Relaxed surfaces of Co5Ge7Rh16 (P4/mmm)

Miller indices refer to the conventional cell with roughly a = 8.2 Å, c = 5.8 Å. A slab's termination, or an adsorbate's site, needn't be the most stable one. Unless it was free, the lattice is the bulk crystal's, which may come from another functional.

A (100) slab (Co5Ge7Rh16, net moment 17.9 μB), relaxed in r2SCAN with the first 14 atoms held:
28
Lattice="5.8218 0 0 0 8.2493 0 0 0 20.5506" pbc="T T F"
Co 0 1.99 5.919
Ge 2.911 2.105 5.869
Ge 2.911 6.144 5.869
Co 0 6.26 5.919
Rh 1.446 4.125 6.026
Rh 4.376 4.125 6.026
Rh 1.538 0 6.092
Rh 4.284 0 6.092
Co 0 0 8.006
Rh 1.51 2.084 8.006
Rh 4.312 2.084 8.006
Ge 0 4.125 8.006
Rh 1.51 6.166 8.006
Rh 4.312 6.166 8.006
Co 0 2.029 10.048
Rh 1.468 4.125 10.049
Rh 4.354 4.125 10.049
Co 0 6.22 10.048
Rh 1.503 0 10.063
Rh 4.319 0 10.063
Ge 2.911 2.078 10.069
Ge 2.911 6.171 10.069
Ge 0 0 12.113
Rh 1.465 2.066 12.052
Rh 4.357 2.066 12.052
Ge 0 4.125 12.132
Rh 1.465 6.183 12.052
Rh 4.357 6.183 12.052

A (100) slab (Co5Ge7Rh16, net moment 17.9 μB), relaxed in r2SCAN with the first 14 atoms held:
28
Lattice="5.8218 0 0 0 8.2493 0 0 0 20.5506" pbc="T T F"
Ge 0 0 5.921
Ge 0 4.125 5.909
Rh 1.454 2.066 5.996
Rh 4.368 2.066 5.996
Rh 1.454 6.183 5.996
Rh 4.368 6.183 5.996
Rh 1.51 0 7.961
Rh 4.312 0 7.961
Co 0 2.003 8.042
Ge 2.911 2.086 7.959
Rh 1.456 4.125 7.981
Rh 4.366 4.125 7.981
Co 0 6.247 8.042
Ge 2.911 6.163 7.959
Rh 1.512 2.051 10.042
Rh 4.31 2.051 10.042
Ge 0 4.125 10.008
Rh 1.512 6.199 10.042
Rh 4.31 6.199 10.042
Co 0 0 10.068
Rh 1.536 0 11.981
Rh 4.285 0 11.981
Rh 1.447 4.125 11.991
Rh 4.375 4.125 11.991
Co 0 1.996 12.126
Co 0 6.253 12.126
Ge 2.911 2.107 12.177
Ge 2.911 6.143 12.177

A (100) slab with N added as an adsorbate (Co5Ge7NRh16, net moment 15.8 μB), relaxed in r2SCAN with the first 14 atoms held:
29
Lattice="5.8218 0 0 0 8.2493 0 0 0 20.5506" pbc="T T F"
Ge 0 0 5.921
Ge 0 4.125 5.909
Rh 1.454 2.066 5.996
Rh 4.368 2.066 5.996
Rh 1.454 6.183 5.996
Rh 4.368 6.183 5.996
Rh 1.51 0 7.961
Rh 4.312 0 7.961
Co 0 2.003 8.042
Ge 2.911 2.086 7.959
Rh 1.456 4.125 7.981
Rh 4.366 4.125 7.981
Co 0 6.247 8.042
Ge 2.911 6.163 7.959
Co 0.001 0 9.938
Ge 0.001 4.125 10.014
Rh 1.497 2.062 10.053
Rh 4.327 2.062 10.054
Rh 1.497 6.188 10.053
Rh 4.327 6.188 10.054
Rh 1.58 0 11.912
Rh 4.25 0 11.916
Rh 1.405 4.125 12.018
Rh 4.424 4.125 12.02
Ge 2.914 2.18 12.123
Ge 2.914 6.07 12.123
Co 0.003 1.916 12.277
Co 0.003 6.333 12.277
N 0.006 0 12.977

A (100) slab with N added as an adsorbate (Co5Ge7NRh16, net moment 16.4 μB), relaxed in r2SCAN with the first 14 atoms held:
29
Lattice="5.8218 0 0 0 8.2493 0 0 0 20.5506" pbc="T T F"
Co 0 1.99 5.919
Ge 2.911 2.105 5.869
Ge 2.911 6.144 5.869
Co 0 6.26 5.919
Rh 1.446 4.125 6.026
Rh 4.376 4.125 6.026
Rh 1.538 0 6.092
Rh 4.284 0 6.092
Co 0 0 8.006
Rh 1.51 2.084 8.006
Rh 4.312 2.084 8.006
Ge 0 4.125 8.006
Rh 1.51 6.166 8.006
Rh 4.312 6.166 8.006
Co 0 2.037 10.039
Ge 2.911 2.076 10.034
Rh 1.505 0.023 10.079
Rh 4.317 0.023 10.079
Rh 1.464 4.105 10.072
Rh 4.358 4.105 10.072
Co 0 6.217 10.057
Ge 2.911 6.173 10.072
Ge 0 4.184 12.14
Rh 1.486 6.173 12.068
Rh 4.336 6.173 12.068
Ge 0 8.177 12.101
Rh 1.492 2.06 12.194
Rh 4.33 2.06 12.194
N 2.911 2.068 13.276

A (100) slab with N added as an adsorbate (Co5Ge7NRh16, net moment 16.2 μB), relaxed in r2SCAN with the first 14 atoms held:
29
Lattice="5.8218 0 0 0 8.2493 0 0 0 20.5506" pbc="T T F"
Ge 0 0 5.921
Ge 0 4.125 5.909
Rh 1.454 2.066 5.996
Rh 4.368 2.066 5.996
Rh 1.454 6.183 5.996
Rh 4.368 6.183 5.996
Rh 1.51 0 7.961
Rh 4.312 0 7.961
Co 0 2.003 8.042
Ge 2.911 2.086 7.959
Rh 1.456 4.125 7.981
Rh 4.366 4.125 7.981
Co 0 6.247 8.042
Ge 2.911 6.163 7.959
Co 0 0.04 9.982
Ge 0 4.157 9.976
Rh 1.487 2.123 10.065
Rh 4.335 2.123 10.065
Rh 1.504 6.182 10.053
Rh 4.318 6.182 10.053
Rh 1.524 0.075 11.926
Rh 4.298 0.075 11.926
Ge 2.911 2.109 12.13
Rh 1.413 4.19 12.1
Rh 4.409 4.19 12.1
Co 0 6.411 12.141
Ge 2.911 6.268 12.181
Co 0 2.043 12.307
N 0 3.556 13.219

A (100) slab with O added as an adsorbate (Co5Ge7ORh16, net moment 17 μB), relaxed in r2SCAN with the first 14 atoms held:
29
Lattice="5.8218 0 0 0 8.2493 0 0 0 20.5506" pbc="T T F"
Ge 0 0 5.921
Ge 0 4.125 5.909
Rh 1.454 2.066 5.996
Rh 4.368 2.066 5.996
Rh 1.454 6.183 5.996
Rh 4.368 6.183 5.996
Rh 1.51 0 7.961
Rh 4.312 0 7.961
Co 0 2.003 8.042
Ge 2.911 2.086 7.959
Rh 1.456 4.125 7.981
Rh 4.366 4.125 7.981
Co 0 6.247 8.042
Ge 2.911 6.163 7.959
Co 0 0 9.978
Rh 1.508 2.063 10.044
Rh 4.314 2.063 10.045
Ge 0 4.125 9.998
Rh 1.508 6.186 10.044
Rh 4.314 6.186 10.045
Rh 1.665 0 11.885
Rh 4.161 0 11.887
Rh 1.382 4.125 12.013
Rh 4.443 4.125 12.014
Co 0.002 1.865 12.209
Ge 2.912 2.212 12.161
Ge 2.912 6.037 12.161
Co 0.002 6.384 12.209
O 0.004 0 13.085

A (100) slab with O added as an adsorbate (Co5Ge7ORh16, net moment 17.5 μB), relaxed in r2SCAN with the first 14 atoms held:
29
Lattice="5.8218 0 0 0 8.2493 0 0 0 20.5506" pbc="T T F"
Ge 0 0 5.921
Ge 0 4.125 5.909
Rh 1.454 2.066 5.996
Rh 4.368 2.066 5.996
Rh 1.454 6.183 5.996
Rh 4.368 6.183 5.996
Rh 1.51 0 7.961
Rh 4.312 0 7.961
Co 0 2.003 8.042
Ge 2.911 2.086 7.959
Rh 1.456 4.125 7.981
Rh 4.366 4.125 7.981
Co 0 6.247 8.042
Ge 2.911 6.163 7.959
Ge 0 4.13 10
Rh 1.519 6.157 10.039
Rh 4.303 6.157 10.039
Co 0 8.22 10.025
Rh 1.485 2.09 10.065
Rh 4.337 2.09 10.065
Rh 1.574 0.058 11.911
Rh 4.247 0.058 11.911
Ge 2.911 2.174 12.145
Rh 1.401 4.22 12.093
Rh 4.42 4.22 12.093
Co 0 6.429 12.067
Ge 2.911 6.2 12.188
Co 0 1.952 12.284
O 0 3.407 13.357
